Relaxed point defects in Te6Sb3As (R3m)

Each is one defect in a periodic cell, named by the atoms that it adds and removes. Nearby atoms may have rearranged, and its site needn't be the most stable one. Unless it was free, the lattice is the bulk crystal's, which may come from another functional.

One interstitial Te atom (As7Sb21Te43, charge +1, atomic moments summing to 0.6 μB), relaxed in r2SCAN+rVV10:
71
Lattice="-8.4497 -7.3177 0 2.1124 -10.9765 0 0 -2.4392 20.4647" pbc="T T T"
Te -6.278 -18.205 0.038
Te -4.22 -7.299 0.013
Te -6.37 -10.866 0.051
Te -2.129 -10.812 0.141
Sb -6.362 -13.332 1.703
Sb -6.321 -6.017 1.735
Sb -2.112 -6.024 1.692
Sb -2.122 -13.322 1.77
Sb -4.279 -9.657 1.838
Sb 0.056 -9.634 1.771
Sb -0.005 -2.369 1.76
Te -6.313 -15.771 3.727
Te -4.242 -12.14 3.738
Te -0.012 -12.104 3.745
Te -2.119 -8.451 3.729
Te -6.373 -8.438 3.737
Te -4.185 -4.807 3.716
Te -0.009 -4.814 3.726
Sb -6.344 -18.24 5.749
Sb -4.181 -14.602 5.722
Sb -6.34 -10.933 5.735
Sb -2.105 -10.938 5.711
Sb -4.221 -7.281 5.72
Sb 0.018 -7.281 5.713
Sb -2.104 -3.625 5.697
Te -6.329 -13.355 7.436
Te -4.246 -9.694 7.447
Te -2.118 -6.037 7.435
Te -4.222 -17.009 7.467
Te -2.14 -13.349 7.451
Te -0.013 -9.687 7.469
Te -0.026 -2.367 7.46
Te -6.24 -15.939 10.202
Te -0.077 -12.313 10.276
Te -4.242 -12.23 10.336
Te -6.315 -8.606 10.291
Te -2.074 -8.621 10.27
Te -4.195 -4.952 10.279
Te 0.02 -4.891 10.274
Sb -0.004 -7.376 11.948
Sb -6.294 -18.352 11.997
Sb -4.217 -14.778 11.963
Sb -4.193 -7.414 12.003
Sb -2.12 -3.724 12.026
Sb -2.127 -11.15 12.054
Sb -6.376 -11.019 12.077
Te -4.346 -17.199 13.894
Te -1.935 -6.274 13.859
Te -4.224 -9.787 14.01
Te -0.056 -2.514 14.03
Te -6.308 -13.451 14.059
Te -2.135 -13.48 14.104
Te 0.047 -9.796 14.053
As 0.163 -5.125 15.67
As -6.458 -16.091 15.805
As -4.227 -12.211 15.793
As -6.408 -8.788 15.755
As -2.067 -8.755 15.822
As -0.072 -12.215 15.85
Te -2.001 -16.426 15.967
Te -6.37 -18.329 17.338
Te -6.387 -11.018 17.302
Te -0.004 -7.41 17.314
Te -2.103 -11.006 17.36
Te -4.242 -7.819 17.457
Te 0.202 -14.268 17.643
Te -4.591 -14.231 17.62
As -2.216 -15.249 18.296
Te 0.029 -9.696 20.434
Te -4.22 -16.986 20.452
Te -2.092 -6.01 20.451

One interstitial Te atom (As7Sb21Te43, charge -1, atomic moments summing to 0.6 μB), relaxed in r2SCAN+rVV10:
71
Lattice="-8.4497 -7.3177 0 2.1124 -10.9765 0 0 -2.4392 20.4647" pbc="T T T"
Sb 0.069 -9.793 1.642
Sb -2.072 -6.123 1.649
Sb -6.274 -13.44 1.695
Sb -2.062 -13.431 1.702
Sb -4.182 -9.783 1.669
Sb -6.297 -6.106 1.678
Sb 0.043 -2.478 1.675
Te -6.256 -15.925 3.643
Te -4.204 -12.237 3.674
Te 0.06 -12.231 3.706
Te -6.286 -8.562 3.695
Te -2.049 -8.585 3.651
Te -4.167 -4.887 3.656
Te 0.065 -4.924 3.652
Sb -2.058 -11.02 5.646
Sb -4.137 -7.393 5.596
Sb 0.08 -7.404 5.603
Sb -6.305 -18.37 5.68
Sb -4.171 -14.696 5.654
Sb -6.28 -10.991 5.674
Sb -2.012 -3.728 5.658
Te -1.953 -6.214 7.318
Te -4.182 -17.148 7.37
Te -6.321 -13.443 7.378
Te -2.052 -13.449 7.378
Te -0.007 -9.809 7.383
Te -4.191 -9.733 7.369
Te 0.032 -2.479 7.433
Sb -4.2 -14.648 9.901
Te -3.712 -5.373 9.938
Te -4.299 -11.704 10.363
Te -6.734 -16.023 10.47
Te -0.07 -12.249 10.554
Te -6.416 -8.52 10.641
Te -2.135 -8.592 10.672
Te 0.024 -4.845 10.658
Sb -2.545 -3.76 12.014
Sb -4.267 -7.382 12.307
Sb -2.18 -10.962 12.357
Sb -6.45 -10.919 12.416
Sb -0.02 -7.273 12.439
Sb -6.424 -18.337 12.457
Te -3.572 -14.708 12.605
Te -4.22 -9.68 14.304
Te -4.282 -17.236 14.443
Te -6.303 -13.41 14.374
Te -0.039 -9.759 14.351
Te -2.128 -6.063 14.362
Te -0.018 -2.434 14.386
Te -1.917 -13.196 14.671
As 0.243 -5.018 16.046
As -6.47 -8.452 16.1
As -2.174 -8.348 16.057
As -6.323 -15.913 16.151
As -2.017 -15.749 16.215
As -4.174 -12.195 16.249
As -0.143 -12.149 16.375
Te -4.239 -14.615 17.648
Te -0.012 -7.337 17.618
Te -4.184 -7.24 17.617
Te -6.18 -18.176 17.745
Te -0.024 -14.608 17.707
Te -6.372 -11.081 17.711
Te -2.198 -10.895 17.727
Te -4.09 -17.09 20.424
Te -6.294 -13.482 20.429
Te -2.081 -13.437 20.42
Te -8.385 -9.808 20.377
Te -4.184 -9.78 20.397
Te 0.072 -9.796 20.397
Te -2.049 -6.114 20.414

Sb in place of one Te atom (As7Sb22Te41, charge -1), relaxed in r2SCAN+rVV10:
70
Lattice="-8.4497 -7.3177 0 2.1124 -10.9765 0 0 -2.4392 20.4647" pbc="T T T"
Sb -6.341 -13.402 1.713
Sb -2.117 -13.402 1.717
Sb -4.231 -9.745 1.719
Sb -0.007 -9.743 1.704
Sb -6.344 -6.082 1.712
Sb -2.12 -6.08 1.711
Sb -0.003 -2.433 1.711
Te -6.34 -15.855 3.72
Te -4.227 -12.197 3.718
Te -0.004 -12.197 3.714
Te -6.34 -8.539 3.714
Te -2.112 -8.539 3.715
Te -4.228 -4.879 3.719
Te 0.001 -4.882 3.72
Sb -6.338 -18.314 5.724
Sb -4.22 -14.656 5.722
Sb -6.335 -10.993 5.726
Sb -2.107 -10.991 5.726
Sb -4.22 -7.338 5.723
Sb 0.005 -7.329 5.723
Sb -2.11 -3.672 5.726
Te -4.242 -17.077 7.455
Te -6.352 -13.418 7.461
Te -2.125 -13.419 7.459
Te -4.24 -9.759 7.463
Te -0.013 -9.765 7.458
Te -2.127 -6.1 7.458
Te -0.011 -2.443 7.458
Te -6.357 -15.854 10.444
Te -2.105 -15.851 10.456
Te -4.21 -12.196 10.474
Te 0.007 -12.206 10.457
Te -6.334 -8.519 10.461
Te -2.112 -8.542 10.458
Te 0.011 -4.877 10.464
Sb -6.36 -18.278 12.182
Sb -4.215 -14.606 12.248
Sb -4.264 -7.309 12.202
Sb -0.004 -7.319 12.187
Sb -2.136 -3.628 12.203
Sb -6.359 -10.996 12.259
Sb -2.161 -10.944 12.262
Te -4.244 -17.078 14.214
Te -6.356 -13.381 14.161
Te -2.151 -13.444 14.162
Te -4.206 -9.765 14.168
Te 0.005 -9.755 14.212
Te -2.125 -6.102 14.215
Te -0.011 -2.426 14.207
As -4.25 -12.211 15.946
As -2.135 -15.871 15.957
As -2.127 -8.56 15.954
As -0.023 -4.888 15.951
As -6.362 -15.964 16.091
As 0.065 -12.149 16.091
As -6.442 -8.501 16.11
Te -4.251 -14.641 17.489
Te -0.015 -14.621 17.489
Te -6.367 -10.973 17.489
Te -2.135 -10.972 17.488
Te -4.259 -7.309 17.498
Te -0.027 -7.32 17.493
Sb -6.367 -18.294 17.617
Te -4.213 -17.073 20.436
Te -6.326 -13.418 20.441
Te -2.103 -13.418 20.443
Te -8.436 -9.763 20.437
Te -4.214 -9.756 20.446
Te 0.005 -9.751 20.435
Te -2.107 -6.097 20.441

Te in place of one Sb atom (As7Sb20Te43, charge -1), loosely relaxed in r2SCAN+rVV10:
70
Lattice="-8.4497 -7.3177 0 2.1124 -10.9765 0 0 -2.4392 20.4647" pbc="T T T"
Te -4.217 -14.639 -0.001
Sb -6.309 -13.407 1.731
Sb -2.09 -13.428 1.731
Sb -4.211 -9.756 1.704
Sb 0.012 -9.762 1.723
Sb -6.311 -6.109 1.692
Sb -2.076 -6.088 1.694
Sb 0.002 -2.419 1.728
Te -6.312 -15.866 3.732
Te -4.19 -12.208 3.701
Te 0.025 -12.208 3.697
Te -6.313 -8.554 3.722
Te -2.067 -8.551 3.693
Te -4.196 -4.904 3.744
Te 0.03 -4.877 3.743
Sb -6.307 -18.327 5.726
Sb -4.189 -14.669 5.726
Sb -6.292 -11.003 5.749
Sb -2.096 -10.982 5.701
Sb -4.185 -7.368 5.75
Sb 0.041 -7.346 5.7
Sb -2.086 -3.687 5.73
Te -0.003 -9.77 7.437
Te -4.225 -17.087 7.465
Te -6.328 -13.441 7.468
Te -2.096 -13.405 7.453
Te -4.174 -9.784 7.521
Te -2.11 -6.102 7.459
Te 0.009 -2.45 7.477
Te -6.024 -8.69 10.085
Te -2.123 -15.839 10.437
Te -6.343 -15.881 10.472
Te -4.193 -12.243 10.485
Te -0.009 -12.167 10.499
Te -2.037 -8.518 10.464
Te 0.006 -4.867 10.454
Sb -4.26 -7.347 11.987
Sb -6.321 -10.884 12.051
Te -6.439 -18.317 12.212
Sb 0 -7.271 12.226
Sb -4.257 -14.637 12.255
Sb -2.159 -10.968 12.297
Sb -2.145 -3.656 12.287
Te -4.283 -17.08 14.218
Te -6.344 -13.366 14.198
Te -2.134 -13.398 14.18
Te -4.252 -9.727 14.208
Te -2.161 -6.104 14.193
Te -0.052 -2.404 14.185
Te -0.095 -9.699 14.304
As -6.305 -15.807 15.936
As -2.019 -8.634 15.926
As -2.215 -15.904 16.04
As 0.014 -12.21 15.987
As -4.285 -12.099 15.995
As -0.131 -4.923 16.001
As -6.35 -8.478 16.073
Te -6.396 -18.277 17.489
Te -4.273 -14.59 17.479
Te -0.062 -14.636 17.494
Te -2.182 -10.954 17.537
Te -6.38 -10.949 17.507
Te -4.359 -7.256 17.541
Te -0.053 -7.257 17.504
Te -2.078 -13.437 20.449
Te -8.386 -9.784 20.419
Te -4.172 -9.755 20.427
Te 0.045 -9.769 20.445
Te -2.068 -6.115 20.419
Te -6.299 -13.425 20.451

Te in place of one As atom (As15Sb48Te97, charge +1), relaxed in r2SCAN+rVV10:
160
Lattice="-16.8994 0 0 -8.4497 -14.6353 0 -8.4497 4.8784 20.4647" pbc="T T T"
Sb -23.24 -13.417 1.704
Sb -19.016 -13.416 1.708
Sb -14.788 -13.415 1.708
Sb -10.562 -13.417 1.703
Sb -21.129 -9.757 1.707
Sb -16.901 -9.756 1.705
Sb -12.675 -9.757 1.703
Sb -8.451 -9.759 1.706
Sb -19.014 -6.095 1.708
Sb -14.789 -6.096 1.705
Sb -10.562 -6.096 1.717
Sb -6.341 -6.096 1.716
Sb -16.9 -2.437 1.704
Sb -12.679 -2.437 1.708
Sb -8.452 -2.439 1.715
Sb -4.224 -2.437 1.707
Te -25.349 -12.198 3.713
Te -21.126 -12.196 3.709
Te -16.9 -12.196 3.713
Te -12.675 -12.194 3.709
Te -23.238 -8.539 3.715
Te -19.013 -8.538 3.712
Te -14.786 -8.537 3.712
Te -10.561 -8.539 3.715
Te -21.123 -4.877 3.715
Te -16.899 -4.879 3.71
Te -12.675 -4.877 3.715
Te -8.449 -4.877 3.718
Te -19.01 -1.219 3.713
Te -14.788 -1.219 3.713
Te -10.563 -1.221 3.715
Te -6.335 -1.22 3.716
Sb -23.236 -10.978 5.718
Sb -19.013 -10.977 5.712
Sb -14.784 -10.977 5.713
Sb -10.56 -10.978 5.717
Sb -21.124 -7.317 5.715
Sb -16.899 -7.316 5.712
Sb -12.672 -7.317 5.715
Sb -8.448 -7.319 5.721
Sb -19.01 -3.658 5.717
Sb -14.787 -3.657 5.717
Sb -10.562 -3.657 5.721
Sb -6.334 -3.657 5.722
Sb -16.899 -0.001 5.72
Sb -12.675 0.001 5.717
Sb -8.448 0 5.715
Sb -4.221 0.001 5.716
Te -25.35 -9.76 7.443
Te -21.126 -9.759 7.44
Te -16.902 -9.759 7.439
Te -12.674 -9.758 7.44
Te -23.237 -6.099 7.445
Te -19.014 -6.097 7.44
Te -14.789 -6.099 7.44
Te -10.563 -6.098 7.443
Te -21.122 -2.438 7.442
Te -16.901 -2.441 7.445
Te -12.678 -2.439 7.442
Te -8.449 -2.44 7.444
Te -19.012 1.22 7.445
Te -14.788 1.219 7.445
Te -10.564 1.218 7.44
Te -6.337 1.218 7.44
Te -19.004 -8.551 10.442
Te -14.812 -8.546 10.435
Te -8.46 2.455 10.439
Te -27.463 -8.539 10.456
Te -23.242 -8.539 10.456
Te -25.35 -4.88 10.461
Te -21.129 -4.875 10.454
Te -16.903 -4.88 10.457
Te -12.677 -4.876 10.455
Te -23.235 -1.224 10.456
Te -19.015 -1.223 10.458
Te -14.789 -1.22 10.456
Te -10.566 -1.221 10.455
Te -21.128 2.437 10.459
Te -16.903 2.44 10.457
Te -12.676 2.438 10.457
Sb -27.458 -10.975 12.202
Sb -23.237 -10.976 12.197
Sb -19.014 -10.978 12.208
Sb -14.786 -10.968 12.193
Sb -25.351 -7.317 12.195
Sb -21.096 -7.327 12.155
Sb -16.902 -7.31 12.198
Sb -12.7 -7.325 12.159
Sb -23.233 -3.655 12.2
Sb -19.009 -3.652 12.201
Sb -10.563 -3.65 12.193
Sb -14.788 -3.65 12.197
Sb -21.118 0.003 12.201
Sb -16.897 0.004 12.194
Sb -12.677 0.004 12.199
Sb -8.445 0.036 12.158
Te -29.592 -9.758 14.183
Te -25.359 -9.769 14.194
Te -21.131 -9.757 14.184
Te -16.912 -9.758 14.184
Te -27.537 -6.14 14.166
Te -23.188 -6.13 14.179
Te -19.02 -6.105 14.188
Te -14.804 -6.104 14.182
Te -25.36 -2.375 14.176
Te -21.123 -2.439 14.198
Te -16.911 -2.44 14.192
Te -12.693 -2.437 14.192
Te -23.25 1.222 14.184
Te -19.019 1.216 14.192
Te -14.799 1.214 14.191
Te -10.569 1.22 14.185
As -27.492 -8.594 15.991
As -23.222 -8.602 16.001
As -19.014 -8.543 15.978
As -14.806 -8.541 15.975
Te -25.353 -4.88 15.966
As -21.078 -4.864 16.003
As -16.913 -4.894 15.963
As -12.753 -4.868 15.995
As -23.2 -1.164 16
As -19.005 -1.214 15.965
As -14.806 -1.211 15.963
As -10.611 -1.176 15.998
As -16.909 2.423 15.965
As -12.671 2.442 15.965
As -8.456 2.449 15.977
As -21.144 2.45 15.962
Te -29.599 -7.326 17.483
Te -21.112 -7.327 17.489
Te -16.904 -7.322 17.48
Te -18.987 -3.653 17.488
Te -14.821 -3.653 17.487
Te -25.352 0.025 17.487
Te -21.11 0.03 17.488
Te -16.899 0.001 17.482
Te -12.693 0.023 17.487
Te -19.03 3.637 17.484
Te -14.781 3.636 17.49
Te -23.244 3.667 17.479
Te -10.562 3.66 17.479
Te -25.356 -7.476 17.573
Te -27.606 -3.581 17.566
Te -23.086 -3.569 17.582
Te -29.575 -9.758 20.444
Te -21.124 -9.758 20.445
Te -16.9 -9.758 20.441
Te -27.465 -6.099 20.444
Te -23.237 -6.101 20.44
Te -19.011 -6.099 20.442
Te -14.789 -6.1 20.444
Te -25.351 -2.439 20.44
Te -21.115 -2.433 20.44
Te -12.682 -2.435 20.447
Te -23.236 1.221 20.443
Te -10.563 1.22 20.444
Te -16.901 4.872 20.446
Te -16.9 -2.438 20.451
Te -19.011 1.218 20.452
Te -14.789 1.22 20.451

Te in place of one Sb atom (As16Sb47Te97, charge +1), relaxed in r2SCAN+rVV10:
160
Lattice="-16.8994 0 0 -8.4497 -14.6353 0 -8.4497 4.8784 20.4647" pbc="T T T"
Sb -23.235 -13.412 1.702
Sb -19.011 -13.416 1.703
Sb -14.789 -13.417 1.703
Sb -10.566 -13.412 1.701
Sb -21.125 -9.754 1.704
Sb -16.9 -9.757 1.699
Sb -12.675 -9.756 1.702
Sb -8.45 -9.754 1.704
Sb -19.014 -6.098 1.702
Sb -14.786 -6.098 1.7
Sb -10.565 -6.099 1.702
Sb -6.337 -6.098 1.702
Sb -16.9 -2.442 1.699
Sb -12.674 -2.44 1.704
Sb -8.451 -2.438 1.701
Sb -4.227 -2.44 1.704
Te -25.349 -12.196 3.705
Te -21.125 -12.196 3.711
Te -16.899 -12.195 3.71
Te -12.673 -12.197 3.71
Te -23.239 -8.535 3.713
Te -19.011 -8.536 3.711
Te -14.786 -8.535 3.708
Te -10.56 -8.537 3.712
Te -21.126 -4.878 3.712
Te -16.9 -4.874 3.708
Te -12.673 -4.877 3.711
Te -8.451 -4.879 3.734
Te -19.012 -1.219 3.705
Te -14.789 -1.218 3.705
Te -10.562 -1.224 3.713
Te -6.337 -1.222 3.712
Sb -23.237 -10.975 5.717
Sb -19.01 -10.975 5.716
Sb -14.786 -10.975 5.715
Sb -10.56 -10.976 5.716
Sb -21.123 -7.316 5.716
Sb -16.899 -7.315 5.716
Sb -12.674 -7.316 5.715
Sb -8.448 -7.317 5.725
Sb -19.013 -3.655 5.717
Sb -14.786 -3.655 5.715
Sb -10.564 -3.657 5.726
Sb -6.336 -3.657 5.725
Sb -16.899 0.002 5.71
Sb -12.674 0 5.716
Sb -8.449 0.002 5.715
Sb -4.222 0 5.718
Te -21.125 -9.757 7.441
Te -16.9 -9.756 7.442
Te -12.676 -9.757 7.44
Te -23.236 -6.099 7.447
Te -19.012 -6.097 7.442
Te -14.788 -6.097 7.44
Te -10.565 -6.1 7.449
Te -16.9 -2.439 7.437
Te -8.451 -2.438 7.447
Te -19.013 1.221 7.438
Te -14.787 1.22 7.437
Te -10.564 1.22 7.442
Te -6.337 1.221 7.441
Te -25.352 -9.773 7.456
Te -21.114 -2.43 7.462
Te -12.69 -2.432 7.456
Te -27.457 -8.538 10.449
Te -21.127 -4.885 10.449
Te -23.241 -1.228 10.448
Te -23.237 -8.539 10.451
Te -19.01 -8.541 10.454
Te -14.784 -8.54 10.454
Te -25.347 -4.883 10.452
Te -16.9 -4.887 10.454
Te -12.673 -4.88 10.452
Te -19.017 -1.223 10.451
Te -14.798 -1.212 10.47
Te -10.558 -1.226 10.452
Te -21.126 2.44 10.453
Te -16.897 2.427 10.467
Te -12.669 2.439 10.458
Te -8.448 2.434 10.455
Sb -27.463 -10.959 12.195
Sb -23.219 -10.96 12.2
Sb -18.999 -10.973 12.195
Sb -14.784 -10.972 12.193
Sb -25.341 -7.314 12.2
Sb -21.114 -7.317 12.198
Sb -16.893 -7.319 12.194
Sb -12.667 -7.316 12.196
Sb -23.231 -3.659 12.198
Sb -19.013 -3.666 12.191
Sb -14.777 -3.668 12.197
Sb -10.55 -3.659 12.199
Sb -21.13 0.002 12.186
Sb -12.653 0.003 12.198
Sb -8.441 0.003 12.2
Te -16.895 0.01 12.293
Te -29.578 -9.759 14.19
Te -25.356 -9.756 14.19
Te -21.128 -9.76 14.192
Te -16.905 -9.761 14.19
Te -27.465 -6.103 14.194
Te -23.244 -6.102 14.192
Te -19.022 -6.1 14.188
Te -14.791 -6.104 14.19
Te -25.354 -2.447 14.193
Te -21.135 -2.445 14.189
Te -16.911 -2.438 14.177
Te -12.675 -2.448 14.192
Te -23.243 1.212 14.189
Te -19.02 1.212 14.176
Te -14.778 1.223 14.187
Te -10.564 1.214 14.195
As -27.457 -8.534 15.975
As -23.244 -8.533 15.974
As -19.024 -8.532 15.97
As -14.776 -8.532 15.962
As -25.352 -4.881 15.982
As -21.135 -4.877 15.974
As -16.903 -4.91 16.005
As -12.669 -4.879 15.975
As -23.243 -1.229 15.976
As -19.022 -1.223 15.985
As -14.783 -1.225 15.988
As -10.562 -1.23 15.975
As -16.9 2.44 15.991
As -8.449 2.426 15.967
As -21.157 2.456 16.008
As -12.65 2.451 16.007
Te -29.572 -7.318 17.481
Te -25.347 -7.318 17.485
Te -21.122 -7.317 17.481
Te -16.893 -7.311 17.486
Te -27.46 -3.66 17.486
Te -23.236 -3.659 17.485
Te -19.012 -3.657 17.484
Te -14.786 -3.656 17.484
Te -25.347 0.001 17.482
Te -21.123 0 17.486
Te -16.898 -0.002 17.489
Te -12.675 -0.003 17.486
Te -23.227 3.661 17.488
Te -19.006 3.657 17.483
Te -14.79 3.657 17.483
Te -10.552 3.665 17.488
Te -29.57 -9.758 20.439
Te -25.349 -9.761 20.439
Te -21.128 -9.759 20.439
Te -16.896 -9.754 20.432
Te -27.463 -6.1 20.438
Te -23.235 -6.101 20.437
Te -19.012 -6.094 20.438
Te -14.784 -6.094 20.438
Te -25.35 -2.439 20.437
Te -21.121 -2.44 20.439
Te -16.899 -2.436 20.439
Te -12.678 -2.438 20.439
Te -23.235 1.218 20.436
Te -19.01 1.217 20.439
Te -14.789 1.217 20.439
Te -10.564 1.217 20.436

As in place of one Te atom (As17Sb48Te95, charge -1), relaxed in r2SCAN+rVV10:
160
Lattice="-16.8994 0 0 -8.4497 -14.6353 0 -8.4497 4.8784 20.4647" pbc="T T T"
Sb -23.24 -13.415 1.706
Sb -19.016 -13.418 1.707
Sb -14.791 -13.419 1.709
Sb -10.565 -13.415 1.704
Sb -21.131 -9.754 1.708
Sb -16.903 -9.754 1.716
Sb -12.674 -9.754 1.707
Sb -8.452 -9.748 1.705
Sb -19.02 -6.095 1.709
Sb -14.787 -6.095 1.707
Sb -10.562 -6.096 1.702
Sb -6.342 -6.096 1.7
Sb -16.902 -2.439 1.704
Sb -12.672 -2.442 1.702
Sb -8.452 -2.442 1.7
Sb -4.234 -2.442 1.704
Te -25.351 -12.195 3.714
Te -21.126 -12.196 3.716
Te -16.903 -12.203 3.724
Te -12.676 -12.195 3.715
Te -23.238 -8.533 3.717
Te -19.021 -8.534 3.725
Te -14.781 -8.533 3.722
Te -10.562 -8.534 3.719
Te -21.129 -4.878 3.717
Te -16.901 -4.879 3.716
Te -12.674 -4.879 3.718
Te -8.45 -4.877 3.715
Te -19.014 -1.221 3.713
Te -14.788 -1.221 3.714
Te -10.562 -1.221 3.717
Te -6.341 -1.222 3.716
Sb -23.236 -10.975 5.72
Sb -19.011 -10.977 5.724
Sb -14.787 -10.977 5.723
Sb -10.56 -10.975 5.719
Sb -21.131 -7.313 5.738
Sb -16.898 -7.319 5.722
Sb -12.666 -7.313 5.738
Sb -8.448 -7.313 5.728
Sb -19.013 -3.658 5.719
Sb -14.785 -3.66 5.72
Sb -10.558 -3.66 5.727
Sb -6.34 -3.661 5.729
Sb -16.898 0 5.717
Sb -12.673 -0.002 5.72
Sb -8.45 -0.008 5.736
Sb -4.224 -0.002 5.718
Te -25.351 -9.755 7.448
Te -16.902 -9.757 7.449
Te -19.012 -6.097 7.45
Te -16.901 -2.44 7.444
Te -12.675 -2.44 7.449
Te -19.014 1.218 7.444
Te -14.789 1.219 7.447
Te -6.337 1.219 7.449
Te -21.127 -9.758 7.451
Te -12.675 -9.759 7.451
Te -23.255 -6.089 7.469
Te -14.79 -6.098 7.451
Te -10.547 -6.088 7.466
Te -8.451 -2.457 7.467
Te -21.127 -2.439 7.45
Te -10.565 1.219 7.451
Te -27.469 -8.505 10.422
Te -23.253 -8.5 10.417
Te -19.023 -8.531 10.442
Te -14.795 -8.531 10.444
Te -21.161 -4.879 10.42
Te -16.909 -4.873 10.448
Te -12.659 -4.884 10.42
Te -23.269 -1.228 10.42
Te -19.029 -1.216 10.431
Te -14.788 -1.219 10.441
Te -10.549 -1.232 10.417
Te -21.136 2.444 10.446
Te -12.684 2.446 10.446
Te -8.459 2.441 10.445
Te -16.911 2.454 10.435
As -25.356 -4.869 10.511
Sb -25.356 -7.136 12.042
Sb -23.385 -3.727 12.042
Sb -10.423 -3.733 12.037
Sb -19.022 -10.966 12.181
Sb -14.792 -10.967 12.184
Sb -27.457 -10.944 12.182
Sb -23.255 -10.942 12.185
Sb -21.14 -7.298 12.182
Sb -16.906 -7.303 12.182
Sb -12.673 -7.303 12.184
Sb -14.769 -3.651 12.185
Sb -19.041 -3.643 12.184
Sb -21.141 -0.007 12.182
Sb -16.905 0.013 12.179
Sb -12.666 -0.008 12.186
Sb -8.456 0.002 12.185
Te -29.587 -9.75 14.169
Te -25.366 -9.753 14.178
Te -16.918 -9.753 14.174
Te -21.144 -9.748 14.168
Te -27.479 -6.096 14.177
Te -23.257 -6.094 14.172
Te -19.033 -6.092 14.168
Te -14.799 -6.093 14.171
Te -25.37 -2.435 14.177
Te -21.148 -2.438 14.173
Te -16.913 -2.44 14.156
Te -12.69 -2.436 14.178
Te -23.255 1.218 14.17
Te -19.029 1.225 14.159
Te -14.799 1.224 14.156
Te -10.578 1.219 14.17
As -27.464 -8.525 15.929
As -23.263 -8.528 15.929
As -25.364 -4.87 15.948
As -21.147 -4.863 15.928
As -12.673 -4.869 15.929
As -23.252 -1.228 15.928
As -19.047 -1.227 15.924
As -14.777 -1.228 15.928
As -10.578 -1.224 15.931
As -16.914 2.47 15.927
As -19.031 -8.526 15.956
As -14.794 -8.531 15.953
As -16.913 -4.86 15.965
As -21.124 2.435 15.968
As -12.701 2.44 15.966
As -8.463 2.441 15.956
Te -29.581 -7.311 17.448
Te -25.359 -7.314 17.448
Te -23.243 -3.652 17.449
Te -16.913 0.006 17.439
Te -21.138 -7.308 17.451
Te -16.907 -7.311 17.456
Te -27.474 -3.651 17.452
Te -19.023 -3.653 17.455
Te -14.797 -3.654 17.45
Te -25.359 0.005 17.452
Te -21.133 0.006 17.455
Te -12.687 0.012 17.457
Te -23.244 3.664 17.457
Te -19.021 3.664 17.453
Te -14.795 3.664 17.457
Te -10.574 3.666 17.457
Te -29.577 -9.756 20.441
Te -25.351 -9.757 20.441
Te -21.129 -9.756 20.443
Te -16.901 -9.757 20.442
Te -27.463 -6.095 20.449
Te -19.013 -6.097 20.442
Te -14.79 -6.098 20.443
Te -25.353 -2.439 20.449
Te -21.124 -2.437 20.441
Te -16.903 -2.435 20.437
Te -12.677 -2.439 20.439
Te -23.24 1.221 20.44
Te -19.011 1.217 20.435
Te -14.794 1.219 20.436
Te -10.566 1.219 20.442
Te -23.242 -6.096 20.451
